Relaxed surfaces of LaBiO4 (C2/c)

Miller indices refer to the conventional cell with roughly a = 7.4 Å, b = 11.5 Å, c = 5.3 Å, beta = 129.0°. A slab's termination, or an adsorbate's site, needn't be the most stable one. Unless it was free, the lattice is the bulk crystal's, which may come from another functional.

A (021) slab (8 Bi, 8 La and 32 O atoms), relaxed in r2SCAN:
48
Lattice="7.1284 0 0 -0.3771 7.4232 0 0 0 30.6034" pbc="T T F"
O 0.859 2.4 8.967
O 0.942 3.807 9.071
O 5.206 6.076 9.501
Bi 2.894 6.192 9.674
O 5.28 3.064 9.99
La 6.324 0.944 10.244
O 3.891 0.631 10.291
Bi 6.473 4.704 10.386
La 2.848 2.688 10.512
O 0.618 6.431 10.662
O 3.211 4.911 11.241
O 0.648 2.578 11.569
O 6.146 4.737 12.473
O 6.03 0.858 12.621
O 3.372 2.508 12.812
O 2.742 6.963 13.301
Bi 0.204 2.945 13.514
La 3.809 4.794 13.521
La 0.394 6.67 13.617
Bi 4.363 1.05 13.826
O 1.409 4.491 13.99
O 5.518 2.919 14.525
O 1.055 1.434 14.566
O 5.188 6.72 14.765
O 3.832 1.181 15.838
O 0.836 6.466 16.038
O 3.502 4.981 16.078
O 0.482 3.409 16.614
Bi 4.657 6.85 16.777
La 1.497 1.231 16.986
La 5.211 3.106 17.083
Bi 1.687 4.956 17.089
O 6.278 0.937 17.303
O 5.648 5.393 17.792
O 2.99 7.042 17.982
O 2.874 3.164 18.13
O 1.243 5.323 19.034
O 5.809 2.989 19.362
O 1.274 1.47 19.942
La 6.172 5.213 20.091
Bi 2.547 3.197 20.218
O 5.129 7.269 20.312
La 2.696 6.957 20.359
O 3.74 4.837 20.613
Bi 6.126 1.708 20.929
O 3.813 1.825 21.103
O 0.95 4.094 21.532
O 1.033 5.501 21.636

A (010) slab (4 Bi, 4 La and 16 O atoms), relaxed in r2SCAN:
24
Lattice="5.3334 0 0 -0.6583 5.7783 0 0 0 26.3312" pbc="T T F"
O 4.884 1.309 7.888
O 2.458 4.469 7.888
La 1.004 2.889 8.722
Bi 4 0 9.127
O 2.476 1.296 9.853
O -0.467 4.482 9.853
O -0.131 1.324 10.657
O 2.139 4.454 10.657
Bi 1.333 0 11.37
La 3.671 2.889 11.884
O 2.547 0.936 12.705
O -0.538 4.842 12.705
O -0.209 1.953 13.627
O 2.218 3.825 13.627
La 4 0 14.447
Bi 1.004 2.889 14.962
O 2.468 1.565 15.674
O -0.46 4.213 15.674
O -0.138 1.593 16.478
O 2.147 4.186 16.478
Bi 3.671 2.889 17.204
La 1.333 0 17.609
O 2.787 1.58 18.443
O 4.555 4.198 18.443

A (11-1) slab (6 Bi, 6 La and 24 O atoms), relaxed in r2SCAN with the first 14 atoms held:
36
Lattice="5.8157 0 0 -2.606 6.365 0 0 0 29.8363" pbc="T T F"
Bi 0.151 4.812 12.38
O 3.834 2.237 12.638
O 0.927 3.04 13.006
La -0.151 0.911 13.508
O -1.336 4.973 13.858
O 1.336 5.551 14.228
La 2.757 3.248 14.578
O 1.679 1.119 15.08
O 4.587 1.922 15.448
Bi -0.151 5.712 15.706
O 1.034 3.83 16.355
O -1.637 4.488 16.55
Bi -0.453 2.606 17.198
O 3.231 0.031 17.456
O 2.723 4.288 7.749
O 4.048 4.137 7.847
La 0.518 2.949 8.909
O 1.786 0.993 9.22
O 4.788 1.408 9.622
La 3.412 5.586 9.86
O 2.315 3.415 10.347
O -0.524 4.222 10.53
Bi 3.088 1.549 10.83
O 1.665 6.003 11.553
O 1.628 0.283 11.82
O 0.275 0.82 17.902
La 2.411 5.051 18.297
O 3.842 2.831 18.733
O 0.661 3.366 18.921
La 2.162 1.06 19.462
O 1.21 5.859 20.235
O -1.84 5.361 20.364
Bi -0.814 3.422 20.509
O 0.468 1.666 21.08
O 3.646 2.003 21.432
Bi 4.929 0.246 21.788

A (22-1) slab (8 Bi, 8 La and 32 O atoms), relaxed in r2SCAN with the first 20 atoms held:
48
Lattice="6.8778 0 0 0.3909 8.3148 0 0 0 27.5258" pbc="T T F"
Bi 5.344 0.71 11.476
La 2.352 6.939 11.575
La 5.965 4.847 11.749
Bi 2.583 2.761 11.848
O 3.153 0.773 12.226
O 3.295 4.689 12.29
O 0.65 3.086 12.385
O 0.432 6.472 12.974
O 5.682 0.928 13.468
O 5.464 4.313 14.057
O 2.818 2.71 14.152
O 2.961 6.626 14.216
Bi 3.531 4.638 14.595
La 0.149 2.552 14.694
La 3.762 0.461 14.868
Bi 0.77 6.69 14.967
O 1.34 4.702 15.345
O 1.092 0.302 15.409
O 5.715 7.014 15.504
O 5.106 2.085 16.093
O 2.745 4.512 7.627
O 7.116 6.726 7.857
O 6.834 3.15 7.986
Bi 0.94 4.904 8.419
La 4.37 3.114 8.643
La 0.784 0.81 8.75
Bi 4.767 7.036 8.707
O 5.248 0.812 9.178
O 2.75 7.583 9.28
O 5.218 5.014 9.417
O 2.304 2.495 9.812
O 1.127 5.205 10.4
O 0.42 0.397 10.978
O 5.034 7.129 10.968
O 4.77 2.699 11.138
O 3.847 4.9 16.608
O 0.929 6.623 17.191
O 3.716 8.245 17.169
O 0.942 2.275 17.28
Bi 1.324 0.242 17.712
La 5.238 6.562 17.788
Bi 5.405 2.471 18.039
La 1.925 4.398 17.957
O 6.308 4.291 18.363
O 6.091 0.555 18.55
O 3.597 2.879 18.792
O 3.109 6.371 19.153
O 2.253 7.371 19.546
